Relaxed surfaces of ZrSiGa2 (Cmcm)

Miller indices refer to the conventional cell with roughly a = 3.8 Å, b = 20.1 Å, c = 3.7 Å. A slab's termination, or an adsorbate's site, needn't be the most stable one. Unless it was free, the lattice is the bulk crystal's, which may come from another functional.

A (010) slab (8 Ga, 4 Si and 4 Zr atoms), relaxed in r2SCAN:
16
Lattice="3.7281 0 0 0 3.8115 0 0 0 32.3451" pbc="T T F"
Ga 0.932 0 7.564
Ga 2.796 1.906 7.57
Zr 2.796 0 9.755
Si 0.932 1.906 10.418
Si 2.796 1.906 12.024
Zr 0.932 0 12.66
Ga 2.796 0 14.878
Ga 0.932 1.906 14.905
Ga 2.796 0 17.44
Ga 0.932 1.906 17.467
Zr 2.796 1.906 19.685
Si 0.932 0 20.321
Si 2.796 0 21.927
Zr 0.932 1.906 22.59
Ga 0.932 0 24.775
Ga 2.796 1.906 24.781

A (041) slab (16 Ga, 8 Si and 8 Zr atoms), relaxed in r2SCAN:
32
Lattice="3.8115 0 0 1.9058 12.43 0 0 0 26.8961" pbc="T T F"
Si 1.906 3.585 7.953
Ga 1.907 10.197 8.785
Zr 3.811 1.864 8.941
Ga 3.816 8.11 8.866
Ga 3.812 12.073 8.982
Zr 3.811 5.189 9.074
Si 1.906 3.667 10.325
Ga 1.907 6.873 10.378
Ga 3.811 10.085 10.67
Si 1.905 1.317 10.854
Zr 1.905 11.951 11.749
Ga 3.812 5.87 11.841
Ga 1.905 8.935 11.896
Zr 3.812 2.992 12.166
Si 1.905 1.335 13.273
Ga 1.905 4.875 13.414
Ga 3.812 7.815 13.482
Si 3.812 11.355 13.623
Zr 1.906 9.698 14.73
Ga 3.812 3.755 15
Zr 3.812 0.739 15.147
Ga 1.905 6.82 15.055
Si 3.812 11.373 16.042
Ga 1.906 2.605 16.226
Ga 3.81 5.817 16.519
Si 3.811 9.023 16.571
Zr 1.907 7.501 17.822
Ga 1.905 0.617 17.914
Ga 1.902 4.58 18.03
Zr 1.906 10.826 17.955
Ga 3.81 2.493 18.111
Si 3.812 9.105 18.943

A (021) slab (12 Ga, 6 Si and 6 Zr atoms), relaxed in r2SCAN with the first 8 atoms held:
24
Lattice="3.8115 0 0 1.9058 10.6211 0 0 0 24.6312" pbc="T T F"
Ga 1.906 0.506 10.991
Si 1.906 6.261 11.158
Ga 1.906 2.904 11.89
Zr 3.812 8.386 11.954
Zr 3.812 5.004 12.677
Ga 1.906 10.487 12.742
Si 1.906 7.129 13.474
Ga 3.812 2.263 13.64
Si 1.905 7.844 7.76
Ga 1.907 1.971 7.895
Ga 1.905 4.41 8.282
Zr 3.812 9.65 8.468
Zr 3.812 6.375 9.188
Ga 3.812 0.972 9.288
Ga 3.81 3.502 9.939
Si 1.906 8.43 10.034
Si 1.905 4.961 14.597
Ga 3.813 9.888 14.692
Ga 1.905 1.797 15.343
Zr 3.811 7.015 15.443
Zr 3.811 3.74 16.163
Ga 1.907 8.981 16.349
Ga 3.811 0.799 16.737
Si 1.906 5.547 16.871

A (151) slab (20 Ga, 10 Si and 10 Zr atoms), relaxed in r2SCAN with the first 16 atoms held:
40
Lattice="5.3317 0 0 -1.4803 11.971 0 0 0 26.0792" pbc="T T F"
Ga -0.534 10.113 11.928
Ga 2.132 10.126 11.937
Zr 4.916 0.748 12.07
Si 3.553 3.375 12.226
Si 2.25 1.283 12.428
Zr 0.887 3.91 12.584
Ga -0.475 6.515 12.726
Ga 2.191 6.503 12.718
Ga 2.191 8.63 14.143
Ga -0.475 8.642 14.151
Zr 0.829 11.235 14.284
Si 0.946 1.891 14.44
Si 3.494 11.77 14.642
Zr 3.612 2.426 14.799
Ga -0.416 5.019 14.932
Ga 2.25 5.032 14.94
Si 3.564 6.016 7.343
Zr 4.854 3.728 7.802
Si 2.148 4.26 7.946
Zr 0.846 6.762 8.152
Ga 3.549 8.214 8.318
Ga 1.048 9.495 8.43
Ga 4.98 1.101 8.452
Ga 2.106 11.438 9.689
Zr 2.232 2.22 9.826
Ga -0.402 11.509 9.794
Si 0.904 4.87 10.039
Si 4.909 2.876 10.319
Zr 3.537 5.438 10.291
Ga -0.38 8.022 10.52
Ga 2.19 8.008 10.542
Ga 3.565 7.037 16.209
Zr 3.521 9.856 16.44
Ga 0.869 8.293 16.571
Si 3.732 0.392 16.732
Zr 1.028 1.021 16.885
Ga 0.888 5.87 17.117
Si 0.776 10.607 17.187
Ga -0.416 3.568 17.272
Ga 2.313 3.644 17.25

A (010) slab (24 Ga, 12 Si and 12 Zr atoms), relaxed in r2SCAN:
48
Lattice="5.3317 0 0 -2.489 7.9956 0 0 0 32.3451" pbc="T T F"
Ga 0.812 4.741 7.44
Ga 3.342 4.759 7.45
Ga -1.885 7.23 7.442
Ga 0.917 7.213 7.453
Ga 2.011 1.234 7.87
Ga -0.598 2.742 7.871
Zr 4.679 0.642 9.68
Zr 2.069 3.335 9.68
Zr -0.536 5.986 9.746
Si 2.013 0.662 10.449
Si -0.597 3.315 10.449
Si 2.13 5.986 10.405
Si 0.708 1.989 12.011
Si 3.423 4.654 12.011
Si 0.836 7.319 12.01
Zr 3.374 1.989 12.623
Zr 0.759 4.647 12.633
Zr -1.832 7.326 12.633
Ga 4.68 0.648 14.847
Ga 2.066 3.33 14.847
Ga 2.014 0.663 14.88
Ga -0.6 3.316 14.88
Ga -0.536 5.987 14.858
Ga 2.13 5.986 14.864
Ga 2.021 0.65 17.435
Ga 4.687 0.665 17.403
Ga -0.593 3.332 17.435
Ga 2.072 3.317 17.403
Ga -0.53 5.989 17.418
Ga 2.136 5.989 17.425
Zr 3.431 4.65 19.65
Zr 0.839 7.329 19.649
Zr 0.714 1.992 19.659
Si 3.379 1.991 20.271
Si 0.763 4.656 20.273
Si -1.824 7.322 20.271
Si 4.684 0.666 21.832
Si 2.075 3.318 21.835
Si -0.531 5.99 21.877
Zr 2.135 5.991 22.536
Zr 2.018 0.646 22.604
Zr -0.59 3.339 22.601
Ga 4.686 1.236 24.409
Ga 2.078 2.744 24.415
Ga 3.489 4.744 24.835
Ga 0.688 4.764 24.829
Ga -1.746 7.215 24.836
Ga 0.784 7.236 24.847
